Relaxed structures from a DFT study of Cp adsorbed on Al/Ni-terminated NiAl(110) precovered with 6.4 Al(CH3) per nm²

They can include metastable forms and reference structures, such as a clean host or a free molecule. Learned potentials proposed many of the starting structures, and made any amorphous part.

A slab (Al38C11H23Ni32), relaxed in rev-vdW-DF2 with the first 32 atoms held:
104
Lattice="9.9787 0 0 -3.3262 9.408 0 0 0 27.5" pbc="T T F"
Ni 0 0 6
Al 2.495 0 6
Ni 4.989 0 6
Al 7.484 0 6
Al -0.832 2.352 6
Ni 1.663 2.352 6
Al 4.158 2.352 6
Ni 6.652 2.352 6
Ni -1.663 4.704 6
Al 0.832 4.704 6
Ni 3.326 4.704 6
Al 5.821 4.704 6
Al -2.495 7.056 6
Ni 0 7.056 6
Al 2.495 7.056 6
Ni 4.989 7.056 6
Al 0.832 1.176 8.037
Ni 3.326 1.176 8.037
Al 5.821 1.176 8.037
Ni 8.316 1.176 8.037
Ni 0 3.528 8.037
Al 2.495 3.528 8.037
Ni 4.989 3.528 8.037
Al 7.484 3.528 8.037
Al -0.832 5.88 8.037
Ni 1.663 5.88 8.037
Al 4.158 5.88 8.037
Ni 6.653 5.88 8.037
Ni -1.663 8.232 8.037
Al 0.832 8.232 8.037
Ni 3.326 8.232 8.037
Al 5.821 8.232 8.037
Al 0.831 4.705 10.018
Ni 3.325 4.705 10.043
Al 5.82 4.704 10.02
Ni 8.314 4.704 10.039
Al 2.494 0.002 10.109
Ni 4.989 0 10.085
Al 7.484 0 10.111
Ni 9.977 -0.001 10.072
Ni 1.652 2.34 10.069
Al 4.132 2.331 10.064
Ni 6.64 2.335 10.073
Al 9.121 2.331 10.063
Al -2.471 7.077 10.062
Ni 0.01 7.075 10.074
Al 2.519 7.079 10.064
Ni 5 7.071 10.072
Ni -0.015 3.542 11.978
Ni 4.97 3.539 11.98
Ni 1.677 5.869 11.977
Ni 6.667 5.869 11.981
Al 0.834 1.171 12.091
Al 5.836 1.162 12.107
Al 2.435 3.576 12.136
Al 7.422 3.578 12.125
Al -0.772 5.831 12.126
Al 4.216 5.833 12.133
Al 0.815 8.248 12.112
Al 5.814 8.242 12.099
Ni 3.34 1.263 12.249
Ni -1.674 8.147 12.241
Ni 8.325 1.265 12.254
Ni 3.309 8.145 12.251
Al 4.317 2.547 14.003
Al -0.701 2.575 13.998
Al 2.34 6.849 13.999
Al 7.356 6.844 13.999
Al 2.447 0.034 14.073
Al 4.186 9.387 14.079
C 4.563 2.922 15.911
C -0.574 3.009 15.91
C 2.123 6.444 15.904
C 7.208 6.448 15.917
C 2.243 0.117 16.028
H -0.241 4.051 16.034
H 1.392 5.63 16.031
C 4.269 9.308 16.049
H 5.46 3.545 16.057
H 6.828 5.425 16.06
H 3.699 3.484 16.304
H 3.078 6.106 16.341
H -2.109 9.252 16.321
H 8.493 0.398 16.444
H 2.452 1.121 16.425
H 0.146 2.36 16.435
H 8.429 2.903 16.411
H -1.794 6.528 16.42
H 6.518 7.14 16.425
H 4.275 8.265 16.402
H 6.715 0.387 16.501
H 4.669 2.013 16.525
H 1.777 7.31 16.491
H -0.405 8.83 16.551
H 2.751 8.172 18.731
H 5.709 1.433 18.899
C 1.797 8.673 18.891
C 4.93 0.678 18.98
H 0.373 6.96 19.115
C 0.548 8.034 19.101
C 3.578 0.905 19.249
C -0.407 9.036 19.327
H 3.103 1.873 19.398
H -1.464 8.882 19.538

A slab (Al38C11H23Ni32), relaxed in rev-vdW-DF2 with the first 32 atoms held:
104
Lattice="9.9787 0 0 -3.3262 9.408 0 0 0 27.5" pbc="T T F"
Ni 0 0 6
Al 2.495 0 6
Ni 4.989 0 6
Al 7.484 0 6
Al -0.832 2.352 6
Ni 1.663 2.352 6
Al 4.158 2.352 6
Ni 6.652 2.352 6
Ni -1.663 4.704 6
Al 0.832 4.704 6
Ni 3.326 4.704 6
Al 5.821 4.704 6
Al -2.495 7.056 6
Ni 0 7.056 6
Al 2.495 7.056 6
Ni 4.989 7.056 6
Al 0.832 1.176 8.037
Ni 3.326 1.176 8.037
Al 5.821 1.176 8.037
Ni 8.316 1.176 8.037
Ni 0 3.528 8.037
Al 2.495 3.528 8.037
Ni 4.989 3.528 8.037
Al 7.484 3.528 8.037
Al -0.832 5.88 8.037
Ni 1.663 5.88 8.037
Al 4.158 5.88 8.037
Ni 6.653 5.88 8.037
Ni -1.663 8.232 8.037
Al 0.832 8.232 8.037
Ni 3.326 8.232 8.037
Al 5.821 8.232 8.037
Ni -1.664 4.704 10.039
Al 0.831 4.704 10.018
Ni 3.326 4.704 10.043
Al 5.821 4.704 10.02
Al 2.495 0.001 10.109
Ni 4.989 -0.001 10.085
Al 7.484 -0.001 10.11
Ni 1.652 2.339 10.07
Al 4.133 2.33 10.064
Ni 6.641 2.335 10.072
Al 9.121 2.33 10.064
Al -2.47 7.076 10.063
Ni 0.011 7.074 10.074
Al 2.52 7.078 10.064
Ni 5.001 7.071 10.072
Ni -3.327 9.407 10.073
Ni -0.013 3.541 11.979
Ni 4.971 3.538 11.979
Ni 1.678 5.868 11.976
Ni 6.668 5.868 11.981
Al 0.836 1.17 12.092
Al 5.838 1.16 12.106
Al 2.436 3.575 12.138
Al 7.423 3.577 12.125
Al -0.772 5.83 12.126
Al 4.218 5.832 12.133
Al 0.816 8.246 12.112
Al 5.815 8.241 12.099
Ni 3.342 1.262 12.249
Ni -1.672 8.147 12.242
Ni 3.31 8.143 12.25
Ni 8.326 1.263 12.255
Al 4.321 2.545 14.003
Al -0.7 2.573 13.999
Al 2.342 6.847 13.999
Al 7.356 6.844 13.999
Al 2.45 0.032 14.075
Al 4.187 9.384 14.079
C 4.583 2.918 15.909
C -0.574 3.004 15.912
C 2.128 6.437 15.903
C 7.214 6.449 15.917
C 2.259 0.115 16.031
H 5.484 3.537 16.047
H -0.227 4.042 16.037
H 1.4 5.62 16.029
C 4.264 9.293 16.048
H 6.804 5.437 16.064
H 3.725 3.484 16.31
H 3.085 6.101 16.337
H -2.089 9.244 16.333
H 2.464 1.121 16.427
H 0.134 2.345 16.439
H 8.425 2.912 16.407
H -1.78 6.497 16.409
H 6.552 7.161 16.435
H 4.318 8.248 16.391
H 6.685 0.324 16.5
H 8.46 0.421 16.455
H 4.69 2.01 16.523
H 1.781 7.3 16.493
H -0.38 8.834 16.549
H 2.692 8.057 18.741
H 5.95 1.348 18.871
C 1.8 8.661 18.9
C 5.091 0.687 18.97
C 0.501 8.178 19.128
C 3.774 1.074 19.244
H 0.198 7.134 19.164
C -0.341 9.299 19.347
H 3.416 2.093 19.379
H -1.407 9.263 19.568

A slab (Al38C11H23Ni32), relaxed in rev-vdW-DF2 with the first 32 atoms held:
104
Lattice="9.9787 0 0 -3.3262 9.408 0 0 0 27.5" pbc="T T F"
Ni 0 0 6
Al 2.495 0 6
Ni 4.989 0 6
Al 7.484 0 6
Al -0.832 2.352 6
Ni 1.663 2.352 6
Al 4.158 2.352 6
Ni 6.652 2.352 6
Ni -1.663 4.704 6
Al 0.832 4.704 6
Ni 3.326 4.704 6
Al 5.821 4.704 6
Al -2.495 7.056 6
Ni 0 7.056 6
Al 2.495 7.056 6
Ni 4.989 7.056 6
Al 0.832 1.176 8.037
Ni 3.326 1.176 8.037
Al 5.821 1.176 8.037
Ni 8.316 1.176 8.037
Ni 0 3.528 8.037
Al 2.495 3.528 8.037
Ni 4.989 3.528 8.037
Al 7.484 3.528 8.037
Al -0.832 5.88 8.037
Ni 1.663 5.88 8.037
Al 4.158 5.88 8.037
Ni 6.653 5.88 8.037
Ni -1.663 8.232 8.037
Al 0.832 8.232 8.037
Ni 3.326 8.232 8.037
Al 5.821 8.232 8.037
Ni -1.664 4.704 10.039
Al 0.831 4.704 10.017
Ni 3.325 4.702 10.04
Al 5.82 4.703 10.019
Ni -0.001 0.001 10.074
Al 2.495 0 10.112
Al 7.484 0.001 10.11
Ni 1.653 2.338 10.073
Al 4.133 2.33 10.066
Ni 6.64 2.336 10.071
Al 9.121 2.331 10.063
Al -2.468 7.079 10.063
Ni 0.012 7.074 10.077
Al 2.521 7.079 10.062
Ni 5.003 7.073 10.069
Ni 1.662 9.407 10.085
Ni -0.012 3.542 11.977
Ni 4.97 3.54 11.983
Ni 1.676 5.87 11.97
Ni 6.67 5.868 11.975
Al 0.836 1.168 12.096
Al 5.836 1.163 12.103
Al 2.437 3.577 12.139
Al 7.423 3.577 12.127
Al -0.773 5.83 12.132
Al 4.22 5.833 12.12
Al 0.818 8.245 12.118
Al 5.812 8.244 12.1
Ni 3.339 1.258 12.254
Ni 8.327 1.267 12.252
Ni -1.675 8.144 12.253
Ni 3.313 8.145 12.251
Al 4.322 2.542 14.002
Al -0.691 2.579 13.999
Al 2.362 6.829 13.994
Al 7.337 6.841 13.999
Al 2.451 0.025 14.081
Al 4.17 9.398 14.079
C 4.594 2.869 15.92
C -0.549 2.984 15.914
C 2.27 6.34 15.882
C 7.112 6.449 15.908
C 2.305 0.096 16.047
H 1.673 5.424 16.013
H 6.649 5.456 16.029
C 7.562 0.008 16.053
H 5.489 3.493 16.072
H -0.119 3.986 16.069
H 3.285 6.134 16.265
H 8.596 0.14 16.407
H 2.446 1.116 16.432
H 0.087 2.258 16.445
H 8.438 2.968 16.394
H 3.735 3.41 16.351
H -1.9 6.444 16.437
H 6.459 7.185 16.404
H -2.01 9.151 16.378
H 6.975 0.852 16.45
H 4.723 1.936 16.489
H 1.827 7.112 16.531
H 3.838 8.494 16.5
H -0.272 8.854 16.531
H -1.025 4.987 18.585
H -1.276 7.674 18.715
C -0.217 5.693 18.769
C -0.348 7.116 18.833
C 1.116 5.377 19.028
H 1.548 4.379 19.074
C 0.923 7.672 19.125
C 1.829 6.609 19.253
H 1.144 8.728 19.262
H 2.888 6.691 19.495

A slab (Al38C11H23Ni32), relaxed in rev-vdW-DF2 with the first 32 atoms held:
104
Lattice="9.9787 0 0 -3.3262 9.408 0 0 0 27.5" pbc="T T F"
Ni 0 0 6
Al 2.495 0 6
Ni 4.989 0 6
Al 7.484 0 6
Al -0.832 2.352 6
Ni 1.663 2.352 6
Al 4.158 2.352 6
Ni 6.652 2.352 6
Ni -1.663 4.704 6
Al 0.832 4.704 6
Ni 3.326 4.704 6
Al 5.821 4.704 6
Al -2.495 7.056 6
Ni 0 7.056 6
Al 2.495 7.056 6
Ni 4.989 7.056 6
Al 0.832 1.176 8.037
Ni 3.326 1.176 8.037
Al 5.821 1.176 8.037
Ni 8.316 1.176 8.037
Ni 0 3.528 8.037
Al 2.495 3.528 8.037
Ni 4.989 3.528 8.037
Al 7.484 3.528 8.037
Al -0.832 5.88 8.037
Ni 1.663 5.88 8.037
Al 4.158 5.88 8.037
Ni 6.653 5.88 8.037
Ni -1.663 8.232 8.037
Al 0.832 8.232 8.037
Ni 3.326 8.232 8.037
Al 5.821 8.232 8.037
Ni -1.664 4.704 10.04
Al 0.83 4.703 10.017
Ni 3.325 4.701 10.039
Al 5.82 4.703 10.019
Al 2.495 0 10.112
Al 7.484 0 10.109
Ni 9.977 -0.001 10.076
Ni 1.653 2.337 10.072
Al 4.133 2.329 10.066
Ni 6.641 2.337 10.07
Al 9.122 2.331 10.063
Al -2.468 7.078 10.064
Ni 0.012 7.074 10.077
Al 2.521 7.079 10.062
Ni 5.004 7.074 10.07
Ni 1.662 9.405 10.084
Ni -0.013 3.542 11.977
Ni 4.971 3.54 11.982
Ni 1.677 5.87 11.97
Ni 6.67 5.868 11.977
Al 0.838 1.167 12.094
Al 5.833 1.165 12.097
Al 2.437 3.577 12.139
Al 7.424 3.576 12.13
Al -0.772 5.83 12.132
Al 4.221 5.832 12.117
Al 0.82 8.244 12.119
Al 5.811 8.245 12.106
Ni 8.327 1.263 12.249
Ni 3.313 8.144 12.248
Ni 3.338 1.258 12.255
Ni -1.675 8.144 12.255
Al 4.323 2.543 14.002
Al -0.679 2.564 13.997
Al 2.372 6.822 13.993
Al 7.343 6.838 14.001
Al 2.454 0.025 14.083
Al 7.471 0.004 14.077
C -0.517 2.939 15.915
C 4.592 2.875 15.92
C 2.311 6.319 15.878
C 7.136 6.44 15.911
H 1.821 5.34 15.997
H 6.682 5.445 16.033
C 2.338 0.083 16.053
C 7.488 0.051 16.052
H 5.466 3.528 16.068
H 0.084 3.844 16.091
H 3.335 6.23 16.279
H 7.12 1.023 16.419
H 2.454 1.107 16.439
H 8.468 3.11 16.361
H 3.718 3.385 16.358
H -1.87 6.44 16.428
H 6.484 7.169 16.418
H -1.958 9.105 16.403
H 5.189 9.34 16.432
H 4.757 1.945 16.485
H -0.048 2.107 16.463
H 1.767 7.028 16.523
H 3.543 8.671 16.503
H -0.208 8.864 16.517
H -1.159 4.992 18.466
C -0.233 5.517 18.695
C -0.093 6.936 18.846
H -0.895 7.666 18.757
H 1.24 3.854 18.917
C 1.022 4.92 18.937
C 1.935 5.95 19.241
C 1.238 7.202 19.181
H 1.669 8.179 19.39
H 2.986 5.822 19.493

A slab (Al38C11H23Ni32), relaxed in rev-vdW-DF2 with the first 32 atoms held:
104
Lattice="9.9787 0 0 -3.3262 9.408 0 0 0 27.5" pbc="T T F"
Ni 0 0 6
Al 2.495 0 6
Ni 4.989 0 6
Al 7.484 0 6
Al -0.832 2.352 6
Ni 1.663 2.352 6
Al 4.158 2.352 6
Ni 6.652 2.352 6
Ni -1.663 4.704 6
Al 0.832 4.704 6
Ni 3.326 4.704 6
Al 5.821 4.704 6
Al -2.495 7.056 6
Ni 0 7.056 6
Al 2.495 7.056 6
Ni 4.989 7.056 6
Al 0.832 1.176 8.037
Ni 3.326 1.176 8.037
Al 5.821 1.176 8.037
Ni 8.316 1.176 8.037
Ni 0 3.528 8.037
Al 2.495 3.528 8.037
Ni 4.989 3.528 8.037
Al 7.484 3.528 8.037
Al -0.832 5.88 8.037
Ni 1.663 5.88 8.037
Al 4.158 5.88 8.037
Ni 6.653 5.88 8.037
Ni -1.663 8.232 8.037
Al 0.832 8.232 8.037
Ni 3.326 8.232 8.037
Al 5.821 8.232 8.037
Ni -1.661 4.704 10.042
Al 0.833 4.702 10.019
Ni 3.328 4.704 10.041
Al 5.822 4.702 10.021
Ni 0.004 0.003 10.08
Ni 4.994 0.004 10.076
Ni 1.654 2.333 10.078
Al 4.135 2.331 10.064
Ni 6.642 2.333 10.077
Al 9.123 2.33 10.064
Al -2.469 7.076 10.063
Ni 0.011 7.066 10.067
Al 2.521 7.077 10.063
Ni 5.001 7.067 10.068
Al -0.83 9.407 10.108
Al 4.159 9.407 10.11
Ni -0.013 3.538 11.98
Ni 4.975 3.537 11.984
Ni 1.679 5.865 11.976
Ni 6.673 5.867 11.981
Al 0.845 1.161 12.12
Al 5.834 1.159 12.118
Al 2.435 3.578 12.129
Al 7.424 3.576 12.126
Al -0.773 5.832 12.139
Al 4.218 5.831 12.133
Al 0.826 8.238 12.082
Al 5.811 8.241 12.086
Ni 3.34 1.263 12.241
Ni 8.33 1.262 12.248
Ni -1.675 8.146 12.247
Ni 3.315 8.143 12.255
Al -0.708 2.573 13.999
Al 4.28 2.568 14.003
Al 2.33 6.854 13.997
Al 7.309 6.877 14.002
Al -0.772 9.37 14.071
Al 4.205 9.377 14.079
C -0.577 3.009 15.905
C 4.448 2.961 15.92
C 2.117 6.456 15.909
C 7.035 6.541 15.916
H -0.127 4.007 16.029
H 1.343 5.684 16.046
C -0.56 9.282 16.024
C 4.309 9.336 16.049
H 4.878 3.965 16.059
H 6.112 5.956 16.062
H 3.793 0.149 16.312
H 7.87 5.951 16.329
H 3.055 6.063 16.334
H 8.633 0.228 16.405
H 5.106 2.24 16.431
H 3.47 2.928 16.427
H 8.404 3.025 16.374
H -0.759 8.274 16.416
H 6.906 0.624 16.496
H 0.041 2.29 16.468
H 1.825 7.341 16.494
H 6.955 7.466 16.507
H 4.102 8.333 16.451
H 2.091 0.566 16.554
H 8.987 1.256 18.738
C 0.029 0.912 18.899
C 1.185 1.756 19.022
H 1.188 2.842 18.956
H 6.434 8.106 19.071
C -2.894 8.977 19.079
C 2.279 0.938 19.285
C -1.511 8.981 19.323
H 3.305 1.262 19.45
H -0.891 8.109 19.524

A slab (Al38C11H23Ni32, net moment 0.8 μB), relaxed in rev-vdW-DF2 with the first 32 atoms held:
104
Lattice="9.9787 0 0 -3.3262 9.408 0 0 0 27.5" pbc="T T F"
Ni 0 0 6
Al 2.495 0 6
Ni 4.989 0 6
Al 7.484 0 6
Al -0.832 2.352 6
Ni 1.663 2.352 6
Al 4.158 2.352 6
Ni 6.652 2.352 6
Ni -1.663 4.704 6
Al 0.832 4.704 6
Ni 3.326 4.704 6
Al 5.821 4.704 6
Al -2.495 7.056 6
Ni 0 7.056 6
Al 2.495 7.056 6
Ni 4.989 7.056 6
Al 0.832 1.176 8.037
Ni 3.326 1.176 8.037
Al 5.821 1.176 8.037
Ni 8.316 1.176 8.037
Ni 0 3.528 8.037
Al 2.495 3.528 8.037
Ni 4.989 3.528 8.037
Al 7.484 3.528 8.037
Al -0.832 5.88 8.037
Ni 1.663 5.88 8.037
Al 4.158 5.88 8.037
Ni 6.653 5.88 8.037
Ni -1.663 8.232 8.037
Al 0.832 8.232 8.037
Ni 3.326 8.232 8.037
Al 5.821 8.232 8.037
Ni -1.664 4.704 10.038
Al 0.831 4.705 10.018
Ni 3.326 4.704 10.043
Al 5.82 4.704 10.02
Al 2.495 0.002 10.109
Ni 4.989 0 10.086
Al 7.484 0 10.11
Ni 9.978 -0.001 10.073
Ni 1.653 2.34 10.07
Al 4.133 2.331 10.064
Ni 6.641 2.335 10.073
Al 9.122 2.331 10.063
Al -2.471 7.076 10.062
Ni 0.01 7.074 10.075
Al 2.519 7.078 10.064
Ni 5 7.07 10.072
Ni -0.013 3.542 11.977
Ni 4.972 3.54 11.981
Ni 1.678 5.868 11.977
Ni 6.667 5.868 11.98
Al 0.836 1.171 12.092
Al 5.838 1.161 12.108
Al 2.437 3.576 12.137
Al 7.423 3.578 12.124
Al -0.772 5.83 12.126
Al 4.217 5.832 12.134
Al 0.815 8.247 12.112
Al 5.815 8.241 12.098
Ni 3.342 1.262 12.249
Ni -1.673 8.146 12.242
Ni 3.31 8.145 12.249
Ni 8.326 1.264 12.252
Al 4.319 2.545 14.001
Al -0.7 2.574 13.995
Al 7.355 6.843 13.997
Al 2.341 6.852 13.997
Al 2.447 0.032 14.071
Al 4.191 9.385 14.076
C 4.564 2.913 15.913
C -0.575 3.006 15.909
C 7.21 6.447 15.916
C 2.128 6.451 15.904
C 2.25 0.121 16.029
H -0.237 4.046 16.034
H 1.378 5.655 16.039
C 4.289 9.302 16.047
H 5.445 3.558 16.06
H 6.835 5.421 16.059
H 3.687 3.449 16.315
H 3.078 6.091 16.334
H -2.095 9.236 16.331
H 8.527 0.375 16.432
H 2.44 1.134 16.413
H 0.139 2.352 16.435
H 8.426 2.904 16.407
H -1.792 6.53 16.42
H 6.516 7.135 16.424
H 4.278 8.26 16.399
H 6.75 0.4 16.508
H 4.697 2.001 16.516
H 1.807 7.325 16.494
H -0.381 8.851 16.55
H 5.782 1.299 18.921
H 2.939 8.055 18.87
C 5.035 0.513 19.009
C 1.962 8.522 18.985
C 3.674 0.682 19.22
H 0.6 6.74 19.213
C 0.717 7.82 19.175
H 3.145 1.629 19.313
C -0.272 8.767 19.323
H -1.331 8.583 19.496
